Relaxed structures: Fm-3m Na2Se(110) on Fm-3m Mg2Sn(110)

1 cell of Na2Se(110) on 1 of Mg2Sn(110), with [1-10] along [1-10]; the film is strained by +0.0% and +0.0% in the plane and +0.0% along its normal. The learned potential PET-MAD placed the film on the substrate, for up to three pairs of terminations. DFT then relaxed up to 6 Å on each side of the interface, with the rest of the substrate held and the rest of the film rigid, and the same atoms of each slab alone.

The interface (20 Mg, 16 Na, 8 Se and 10 Sn atoms), relaxed in r2SCAN+rVV10:
54
Lattice="4.7641 0 0 0 6.7374 0 0 0 53.76" pbc="T T F"
Sn 2.385 3.37 6.618
Mg 0.003 1.825 6.903
Mg 0.003 4.908 6.904
Sn 4.763 0 9.113
Mg 2.383 1.732 9.086
Mg 2.385 5.004 9.084
Mg 0 1.684 11.509
Sn 2.382 3.369 11.509
Mg 0 5.053 11.509
Sn 0 0 13.891
Mg 2.382 1.684 13.891
Mg 2.382 5.053 13.891
Mg 0 1.684 16.273
Sn 2.382 3.369 16.273
Mg 0 5.053 16.273
Sn 0 0 18.655
Mg 2.382 1.684 18.655
Mg 2.382 5.053 18.655
Mg 0 1.684 21.038
Sn 2.382 3.369 21.038
Mg 0 5.053 21.038
Sn 0 0 23.419
Mg 2.382 1.684 23.419
Mg 2.382 5.053 23.419
Mg 0 1.68 25.801
Sn 2.382 3.37 25.832
Mg 0 5.061 25.802
Sn 0 0.003 28.15
Mg 2.382 1.657 28.179
Mg 2.382 5.085 28.18
Se 2.382 3.374 30.451
Na 0 1.705 30.637
Na 0 5.044 30.641
Se 0 0.01 33.018
Na 2.382 1.685 32.968
Na 2.383 5.073 32.966
Na 0 1.695 35.367
Se 2.382 3.38 35.367
Na 0 5.064 35.367
Se 0 0.011 37.749
Na 2.382 1.695 37.749
Na 2.382 5.064 37.749
Na 0 1.695 40.132
Se 2.382 3.38 40.132
Na 0 5.064 40.132
Se 0 0.011 42.514
Na 2.382 1.695 42.514
Na 2.382 5.064 42.514
Na 0 1.681 44.877
Na 4.762 5.079 44.877
Se 2.381 3.381 44.964
Se 0.005 0.01 47.203
Na 2.387 1.55 47.205
Na 2.387 5.208 47.208

The strained slab of Fm-3m Na2Se(110) alone (16 Na and 8 Se atoms), relaxed in r2SCAN+rVV10:
24
Lattice="4.7641 0 0 0 6.7374 0 0 0 30.24" pbc="T T F"
Na 0.006 1.856 6.856
Se 2.389 3.393 6.857
Na 0.006 4.93 6.856
Se 0 0.025 9.103
Na 2.385 1.716 9.181
Na 2.382 5.069 9.18
Na 0.002 1.709 11.544
Se 2.384 3.394 11.544
Na 0.002 5.078 11.544
Se 0.002 0.025 13.926
Na 2.384 1.709 13.926
Na 2.384 5.078 13.926
Na 0.002 1.709 16.308
Se 2.384 3.394 16.308
Na 0.002 5.078 16.308
Se 0.002 0.025 18.691
Na 2.384 1.709 18.691
Na 2.384 5.078 18.691
Na 0.001 1.695 21.054
Se 2.382 3.395 21.141
Na 4.764 5.092 21.053
Se 0.006 0.024 23.38
Na 2.388 1.564 23.382
Na 2.388 5.222 23.384
